Relaxed surfaces of Ba3Nb2VO9 (P-3m1)

Miller indices refer to the conventional cell with roughly a = 5.8 Å, c = 14.1 Å. A slab's termination, or an adsorbate's site, needn't be the most stable one. Unless it was free, the lattice is the bulk crystal's, which may come from another functional.

A (01-11) slab (24 Ba, 16 Nb, 72 O and 8 V atoms, net moment 3.9 μB), relaxed in r2SCAN with the first 48 atoms held:
120
Lattice="11.5266 0 0 -2.8816 15.0002 0 0 0 25.2473" pbc="T T F"
O 2.882 1.107 11.011
O 8.645 1.107 11.011
Ba 0 1.189 11.007
Ba 5.763 1.189 11.007
O -1.431 8.638 11.035
O 1.431 8.638 11.035
O 4.332 8.638 11.035
O 7.195 8.638 11.035
Nb 0 9.997 11.427
Nb 5.763 9.997 11.427
Ba 2.882 3.805 11.848
Ba 8.645 3.805 11.848
O 0 3.887 11.844
O 5.763 3.887 11.844
O -1.431 11.357 11.82
O 1.431 11.357 11.82
O 4.332 11.357 11.82
O 7.195 11.357 11.82
Nb 2.882 12.874 12.175
Nb 8.645 12.874 12.175
Ba 0 6.547 12.645
Ba 5.763 6.547 12.645
O 2.882 6.7 12.568
O 8.645 6.7 12.568
O -1.463 14.108 12.603
O 1.463 14.108 12.603
O 4.301 14.108 12.603
O 7.226 14.108 12.603
V 2.882 0.543 12.998
V 8.645 0.543 12.998
O 1.416 1.955 13.397
O 4.347 1.955 13.397
O 7.179 1.955 13.397
O 10.111 1.955 13.397
Ba 2.882 9.399 13.402
Ba 8.645 9.399 13.402
O 0 9.463 13.369
O 5.763 9.463 13.369
Nb 0 3.33 13.779
Nb 5.763 3.33 13.779
O 1.416 4.704 14.161
O 4.347 4.704 14.161
O 7.179 4.704 14.161
O 10.111 4.704 14.161
O 2.882 12.197 14.188
O 8.645 12.197 14.188
Ba 0 12.26 14.156
Ba 5.763 12.26 14.156
O 2.864 12.693 7.632
O 8.676 12.666 7.635
Ba 8.648 4.981 8.116
V 2.857 14.136 8.476
V 8.668 14.133 8.467
O 1.507 0.21 8.678
O 4.27 0.203 8.676
O 7.263 0.195 8.69
O 10.019 0.2 8.683
Ba 0.088 7.789 8.809
Ba 5.674 7.792 8.814
O 8.646 7.822 8.76
O 2.884 7.97 8.846
Nb 8.647 1.573 9.195
Nb 2.874 1.683 9.21
O 7.279 2.98 9.305
O 10.009 2.981 9.317
Ba 8.659 10.569 9.33
O 1.469 2.944 9.445
O 4.293 2.941 9.439
Ba 2.87 10.57 9.396
O -0.017 10.499 9.527
O 5.779 10.505 9.528
V 0.038 4.345 9.861
V 5.718 4.337 9.862
O 1.42 5.885 10.226
O 4.343 5.884 10.217
O 7.232 5.852 10.172
O 10.059 5.853 10.174
Ba -0.004 13.318 10.187
Ba 5.766 13.261 10.182
O 2.885 13.403 10.244
O 8.639 13.392 10.251
Nb 2.88 7.078 10.569
Nb 8.645 7.171 10.624
V 2.888 6.123 14.579
V 8.641 6.096 14.649
Ba 0.005 0.113 14.876
Ba 5.757 0.131 14.876
O -1.404 7.516 14.946
O 7.14 7.515 14.946
O 1.408 7.599 14.921
O 4.306 7.554 14.889
O 0 14.984 15.03
O 5.766 14.967 15.033
Nb -0.076 8.799 15.522
Nb 5.83 8.815 15.511
O 0.006 2.804 15.665
O 5.771 2.788 15.666
O -1.426 10.321 15.746
O 7.17 10.305 15.747
Ba 8.644 2.801 15.766
Ba 2.884 2.912 15.789
O 1.464 10.313 15.84
O 4.278 10.299 15.813
Nb 2.872 11.656 16.048
Nb 8.645 11.616 16.072
O 8.641 5.368 16.346
Ba 5.912 5.549 16.446
O 2.876 5.606 16.419
Ba -0.166 5.549 16.456
O -1.532 13.139 16.624
O 4.223 13.139 16.626
O 7.291 13.117 16.632
O 1.533 13.157 16.626
Nb 5.769 14.233 16.799
Nb -0.012 14.256 16.791
O 0.161 8.143 17.214
Ba 2.863 8.083 17.166
O 5.55 8.129 17.185
O 8.666 0.746 17.748
O 2.852 0.768 17.743

A (01-11) slab (24 Ba, 16 Nb, 72 O and 8 V atoms, net moment 3.9 μB), relaxed in r2SCAN with the first 63 atoms held:
120
Lattice="11.5266 0 0 -2.8816 15.0002 0 0 0 25.2473" pbc="T T F"
O 2.864 12.693 6.382
O 8.676 12.666 6.385
Ba 8.648 4.981 6.866
V 2.857 14.136 7.226
V 8.668 14.133 7.217
O 1.507 0.21 7.428
O 4.27 0.203 7.426
O 7.263 0.195 7.44
O 10.019 0.2 7.433
O 8.646 7.822 7.51
Ba 0.088 7.789 7.559
Ba 5.674 7.792 7.564
O 2.884 7.97 7.596
Nb 8.647 1.573 7.945
Nb 2.874 1.683 7.96
O 7.279 2.98 8.055
O 10.009 2.981 8.067
Ba 2.87 10.57 8.146
Ba 8.659 10.569 8.08
O 1.469 2.944 8.195
O 4.293 2.941 8.189
O -0.017 10.499 8.277
O 5.779 10.505 8.278
V 0.038 4.345 8.611
V 5.718 4.337 8.612
O 7.232 5.852 8.922
O 10.059 5.853 8.924
Ba -0.004 13.318 8.937
Ba 5.766 13.261 8.932
O 1.42 5.885 8.976
O 4.343 5.884 8.967
O 2.885 13.403 8.994
O 8.639 13.392 9.001
Nb 2.88 7.078 9.319
Nb 8.645 7.171 9.374
O 2.882 1.107 9.761
O 8.645 1.107 9.761
Ba 0 1.189 9.757
Ba 5.763 1.189 9.757
O -1.431 8.638 9.785
O 1.431 8.638 9.785
O 4.332 8.638 9.785
O 7.195 8.638 9.785
Nb 0 9.997 10.177
Nb 5.763 9.997 10.177
Ba 2.882 3.805 10.598
Ba 8.645 3.805 10.598
O 0 3.887 10.594
O 5.763 3.887 10.594
O -1.431 11.357 10.57
O 1.431 11.357 10.57
O 4.332 11.357 10.57
O 7.195 11.357 10.57
Nb 2.882 12.874 10.925
Nb 8.645 12.874 10.925
O 2.882 6.7 11.318
O 8.645 6.7 11.318
Ba 0 6.547 11.395
Ba 5.763 6.547 11.395
O -1.463 14.108 11.353
O 1.463 14.108 11.353
O 4.301 14.108 11.353
O 7.226 14.108 11.353
V 2.887 0.527 11.749
V 8.649 0.517 11.748
O 7.191 1.941 12.146
Ba 2.866 9.301 12.126
O -0.025 9.481 12.114
O 5.759 9.48 12.128
O 1.428 1.947 12.156
O 4.355 1.948 12.166
O 10.123 1.942 12.161
Ba 8.641 9.325 12.187
Nb 0.009 3.314 12.559
Nb 5.764 3.32 12.562
O 1.454 4.72 12.902
O 4.372 4.687 12.942
O 7.212 4.712 12.856
O 10.13 4.691 12.895
Ba -0.018 12.115 12.854
Ba 5.767 12.121 12.854
O 2.87 12.256 12.902
O 8.635 12.255 12.899
V 2.884 6.094 13.346
V 8.65 6.067 13.386
Ba 0.012 0.071 13.609
Ba 5.766 0.093 13.604
O 4.305 7.545 13.644
O -1.408 7.489 13.683
O 7.122 7.497 13.713
O 1.395 7.569 13.677
O 0.014 14.949 13.762
O 5.776 14.939 13.756
Nb -0.074 8.792 14.284
Nb 5.823 8.793 14.271
O 0.038 2.822 14.437
O 5.819 2.806 14.437
Ba 8.649 2.769 14.512
O -1.444 10.29 14.473
O 1.438 10.277 14.535
O 4.252 10.286 14.55
O 7.16 10.287 14.479
Ba 2.887 2.884 14.553
Nb 2.865 11.645 14.757
Nb 8.636 11.614 14.794
O 8.644 5.346 15.089
Ba -0.168 5.543 15.211
Ba 5.935 5.548 15.216
O 2.885 5.595 15.185
O 4.22 13.123 15.34
O -1.531 13.113 15.354
O 1.535 13.111 15.382
O 7.292 13.099 15.376
Nb -0.006 14.217 15.51
Nb 5.764 14.203 15.51
Ba 2.856 8.074 15.921
O 0.146 8.136 15.974
O 5.534 8.13 15.953
O 2.852 0.728 16.467
O 8.65 0.717 16.463

A (01-11) slab (24 Ba, 16 Nb, 72 O and 8 V atoms, net moment 3.8 μB), relaxed in r2SCAN with the first 65 atoms held:
120
Lattice="11.5266 0 0 -2.8816 15.0002 0 0 0 25.2473" pbc="T T F"
O 8.666 0.746 6.25
O 2.852 0.768 6.255
O 0.161 8.143 6.783
Ba 2.863 8.083 6.831
O 5.55 8.129 6.813
Nb 5.769 14.233 7.198
Nb -0.012 14.256 7.206
O -1.532 13.139 7.374
O 4.223 13.139 7.371
O 7.291 13.117 7.365
O 1.533 13.157 7.371
Ba -0.166 5.549 7.542
Ba 5.912 5.549 7.551
O 2.876 5.606 7.579
O 8.641 5.368 7.651
Nb 8.645 11.616 7.925
Nb 2.872 11.656 7.949
Ba 8.644 2.801 8.231
Ba 2.884 2.912 8.209
O 1.464 10.313 8.157
O 4.278 10.299 8.184
O 0.006 2.804 8.333
O 5.771 2.788 8.332
O -1.426 10.321 8.251
O 7.17 10.305 8.25
Nb -0.076 8.799 8.475
Nb 5.83 8.815 8.487
O 0 14.984 8.967
O 5.766 14.967 8.965
Ba 0.005 0.113 9.122
Ba 5.757 0.131 9.122
O -1.404 7.516 9.051
O 7.14 7.515 9.051
O 1.408 7.599 9.077
O 4.306 7.554 9.109
V 8.641 6.096 9.349
V 2.888 6.123 9.418
O 1.416 4.704 9.837
O 4.347 4.704 9.837
O 7.179 4.704 9.837
O 10.111 4.704 9.837
O 2.882 12.197 9.809
O 8.645 12.197 9.809
Ba 0 12.26 9.842
Ba 5.763 12.26 9.842
Nb 0 3.33 10.219
Nb 5.763 3.33 10.219
O 1.416 1.955 10.6
O 4.347 1.955 10.6
O 7.179 1.955 10.6
O 10.111 1.955 10.6
Ba 2.882 9.399 10.595
Ba 8.645 9.399 10.595
O 0 9.463 10.628
O 5.763 9.463 10.628
V 2.882 0.543 11
V 8.645 0.543 11
Ba 0 6.547 11.353
Ba 5.763 6.547 11.353
O 2.882 6.7 11.429
O 8.645 6.7 11.429
O -1.463 14.108 11.395
O 1.463 14.108 11.395
O 4.301 14.108 11.395
O 7.226 14.108 11.395
Nb 8.645 12.791 11.748
Nb 2.882 12.807 11.76
Ba 2.887 3.912 12.148
Ba 8.645 3.906 12.093
O -0.019 3.853 12.18
O 5.79 3.85 12.183
O -1.449 11.368 12.199
O 1.44 11.371 12.213
O 4.324 11.369 12.213
O 7.211 11.366 12.199
Nb 0.018 9.967 12.57
Nb 5.746 9.963 12.574
Ba 0.014 1.178 12.882
Ba 5.752 1.18 12.885
O 1.404 8.594 12.935
O 4.359 8.59 12.927
O 2.884 1.062 12.976
O 8.645 1.127 12.958
O -1.435 8.583 12.965
O 7.197 8.583 12.97
Nb 2.881 7.079 13.435
Nb 8.646 7.17 13.386
Ba -0.004 13.318 13.744
Ba 5.768 13.276 13.749
O 8.644 13.345 13.735
O 2.882 13.368 13.739
O 7.234 5.83 13.836
O 10.058 5.829 13.833
O 1.427 5.869 13.773
O 4.337 5.868 13.781
V 0.037 4.322 14.145
V 5.726 4.321 14.146
O 1.474 2.926 14.536
O 4.291 2.927 14.537
O -0.021 10.454 14.47
O 5.777 10.459 14.469
Ba 2.874 10.609 14.618
Ba 8.653 10.581 14.636
O 7.281 2.973 14.696
O 10.013 2.972 14.693
Nb 8.646 1.585 14.763
Nb 2.882 1.679 14.754
O 2.887 7.992 15.135
Ba 0.07 7.771 15.189
Ba 5.691 7.767 15.191
O 8.648 7.81 15.25
O 1.484 0.186 15.294
O 4.275 0.19 15.304
O 7.264 0.189 15.262
O 10.031 0.183 15.255
V 2.862 14.138 15.472
V 8.665 14.127 15.464
Ba 8.648 4.963 15.887
O 2.891 12.725 16.356
O 8.64 12.716 16.351

A (01-11) slab with CO added as an adsorbate (24 Ba, 1 C, 16 Nb, 73 O and 8 V atoms, net moment 0.1 μB), relaxed in r2SCAN with the first 65 atoms held:
122
Lattice="11.5266 0 0 -2.8816 15.0002 0 0 0 25.2473" pbc="T T F"
O 8.666 0.746 6.25
O 2.852 0.768 6.255
O 0.161 8.143 6.783
Ba 2.863 8.083 6.831
O 5.55 8.129 6.813
Nb 5.769 14.233 7.198
Nb -0.012 14.256 7.206
O -1.532 13.139 7.374
O 4.223 13.139 7.371
O 7.291 13.117 7.365
O 1.533 13.157 7.371
Ba -0.166 5.549 7.542
Ba 5.912 5.549 7.551
O 2.876 5.606 7.579
O 8.641 5.368 7.651
Nb 8.645 11.616 7.925
Nb 2.872 11.656 7.949
Ba 8.644 2.801 8.231
Ba 2.884 2.912 8.209
O 1.464 10.313 8.157
O 4.278 10.299 8.184
O 0.006 2.804 8.333
O 5.771 2.788 8.332
O -1.426 10.321 8.251
O 7.17 10.305 8.25
Nb -0.076 8.799 8.475
Nb 5.83 8.815 8.487
O 0 14.984 8.967
O 5.766 14.967 8.965
Ba 0.005 0.113 9.122
Ba 5.757 0.131 9.122
O -1.404 7.516 9.051
O 7.14 7.515 9.051
O 1.408 7.599 9.077
O 4.306 7.554 9.109
V 8.641 6.096 9.349
V 2.888 6.123 9.418
O 1.416 4.704 9.837
O 4.347 4.704 9.837
O 7.179 4.704 9.837
O 10.111 4.704 9.837
O 2.882 12.197 9.809
O 8.645 12.197 9.809
Ba 0 12.26 9.842
Ba 5.763 12.26 9.842
Nb 0 3.33 10.219
Nb 5.763 3.33 10.219
O 1.416 1.955 10.6
O 4.347 1.955 10.6
O 7.179 1.955 10.6
O 10.111 1.955 10.6
Ba 2.882 9.399 10.595
Ba 8.645 9.399 10.595
O 0 9.463 10.628
O 5.763 9.463 10.628
V 2.882 0.543 11
V 8.645 0.543 11
Ba 0 6.547 11.353
Ba 5.763 6.547 11.353
O 2.882 6.7 11.429
O 8.645 6.7 11.429
O -1.463 14.108 11.395
O 1.463 14.108 11.395
O 4.301 14.108 11.395
O 7.226 14.108 11.395
Nb 2.879 12.81 11.76
Nb 8.649 12.804 11.751
Ba 2.845 3.917 12.15
Ba 8.674 3.912 12.104
O 0.002 3.845 12.17
O 5.811 3.857 12.181
O -1.456 11.369 12.191
O 1.446 11.373 12.197
O 4.329 11.371 12.212
O 7.206 11.371 12.198
Nb 0.016 9.94 12.591
Nb 5.753 9.96 12.571
Ba 0 1.232 12.898
Ba 5.747 1.176 12.885
O 1.417 8.614 12.937
O 4.378 8.595 12.918
O 2.886 1.065 12.977
O 8.612 1.106 12.955
O -1.431 8.6 12.972
O 7.192 8.6 12.953
Nb 2.876 7.069 13.435
Nb 8.659 7.14 13.399
O 1.439 5.871 13.742
O 2.877 13.368 13.739
O 8.642 13.351 13.732
O 10.044 5.829 13.771
O 4.343 5.86 13.789
Ba -0.007 13.303 13.753
Ba 5.767 13.273 13.762
O 7.217 5.843 13.86
V 5.716 4.302 14.105
V 0.035 4.417 14.397
O -0.009 10.526 14.444
O 4.288 2.93 14.53
O 5.774 10.452 14.471
O 1.482 2.927 14.553
O 10.001 2.944 14.618
Ba 2.862 10.604 14.621
Ba 8.677 10.564 14.636
Nb 2.866 1.683 14.749
O 7.257 2.967 14.711
Nb 8.632 1.595 14.751
O 2.917 7.991 15.129
Ba 5.72 7.799 15.165
O 8.613 7.835 15.235
O 1.482 0.193 15.284
O 4.273 0.192 15.307
O 7.255 0.177 15.267
O 10.023 0.187 15.252
Ba 0.127 7.668 15.338
V 2.855 14.138 15.471
V 8.655 14.139 15.457
Ba 8.804 4.947 15.948
C -0.047 5.013 16.098
O 8.637 12.734 16.345
O 2.882 12.727 16.353
O -0.319 5.636 17.163

A (01-11) slab with CO added as an adsorbate (24 Ba, 1 C, 16 Nb, 73 O and 8 V atoms, net moment 2.2 μB), relaxed in r2SCAN with the first 63 atoms held:
122
Lattice="11.5266 0 0 -2.8816 15.0002 0 0 0 25.2473" pbc="T T F"
O 2.864 12.693 6.382
O 8.676 12.666 6.385
Ba 8.648 4.981 6.866
V 2.857 14.136 7.226
V 8.668 14.133 7.217
O 1.507 0.21 7.428
O 4.27 0.203 7.426
O 7.263 0.195 7.44
O 10.019 0.2 7.433
O 8.646 7.822 7.51
Ba 0.088 7.789 7.559
Ba 5.674 7.792 7.564
O 2.884 7.97 7.596
Nb 8.647 1.573 7.945
Nb 2.874 1.683 7.96
O 7.279 2.98 8.055
O 10.009 2.981 8.067
Ba 2.87 10.57 8.146
Ba 8.659 10.569 8.08
O 1.469 2.944 8.195
O 4.293 2.941 8.189
O -0.017 10.499 8.277
O 5.779 10.505 8.278
V 0.038 4.345 8.611
V 5.718 4.337 8.612
O 7.232 5.852 8.922
O 10.059 5.853 8.924
Ba -0.004 13.318 8.937
Ba 5.766 13.261 8.932
O 1.42 5.885 8.976
O 4.343 5.884 8.967
O 2.885 13.403 8.994
O 8.639 13.392 9.001
Nb 2.88 7.078 9.319
Nb 8.645 7.171 9.374
O 2.882 1.107 9.761
O 8.645 1.107 9.761
Ba 0 1.189 9.757
Ba 5.763 1.189 9.757
O -1.431 8.638 9.785
O 1.431 8.638 9.785
O 4.332 8.638 9.785
O 7.195 8.638 9.785
Nb 0 9.997 10.177
Nb 5.763 9.997 10.177
Ba 2.882 3.805 10.598
Ba 8.645 3.805 10.598
O 0 3.887 10.594
O 5.763 3.887 10.594
O -1.431 11.357 10.57
O 1.431 11.357 10.57
O 4.332 11.357 10.57
O 7.195 11.357 10.57
Nb 2.882 12.874 10.925
Nb 8.645 12.874 10.925
O 2.882 6.7 11.318
O 8.645 6.7 11.318
Ba 0 6.547 11.395
Ba 5.763 6.547 11.395
O -1.463 14.108 11.353
O 1.463 14.108 11.353
O 4.301 14.108 11.353
O 7.226 14.108 11.353
V 2.883 0.533 11.744
V 8.658 0.521 11.747
O 1.428 1.946 12.142
O 7.2 1.927 12.148
O -0.059 9.484 12.096
O 5.778 9.469 12.092
O 4.36 1.938 12.158
O 10.125 1.942 12.153
Ba 2.875 9.343 12.177
Ba 8.63 9.297 12.194
Nb 0.013 3.323 12.563
Nb 5.766 3.309 12.571
O 2.873 12.242 12.822
O 1.456 4.712 12.902
O 4.377 4.675 12.949
O 7.217 4.7 12.852
O 10.137 4.69 12.9
Ba 0.088 12.107 12.886
Ba 5.664 12.091 12.88
O 8.63 12.26 12.934
V 2.893 6.09 13.374
V 8.654 6.077 13.393
Ba 5.768 0.034 13.627
Ba 0.03 0.095 13.609
O 4.315 7.533 13.641
O -1.416 7.491 13.676
O 1.382 7.545 13.672
O 7.118 7.499 13.706
O 5.836 14.93 13.763
O -0.004 14.985 13.751
Nb -0.003 8.763 14.285
Nb 5.775 8.785 14.28
O 0.037 2.806 14.432
O 5.825 2.793 14.436
O 4.314 10.251 14.44
Ba 8.643 2.764 14.515
O 1.368 10.231 14.453
O -1.49 10.346 14.513
O 7.162 10.31 14.468
Ba 2.892 2.879 14.572
Nb 8.633 11.584 14.742
O 8.643 5.34 15.089
Nb 2.875 11.547 15.073
Ba -0.178 5.534 15.233
O 2.886 5.582 15.182
Ba 5.934 5.554 15.227
O -1.55 13.128 15.303
O 1.502 13.142 15.333
O 4.252 13.151 15.337
O 7.31 13.028 15.42
Nb -0.022 14.222 15.485
Nb 5.793 14.175 15.502
O 0.126 8.115 15.972
O 5.547 8.117 15.955
Ba 2.866 8.162 16.093
O 2.843 0.733 16.445
O 8.639 0.68 16.46
C 2.905 10.927 16.962
O 2.94 10.392 18.029
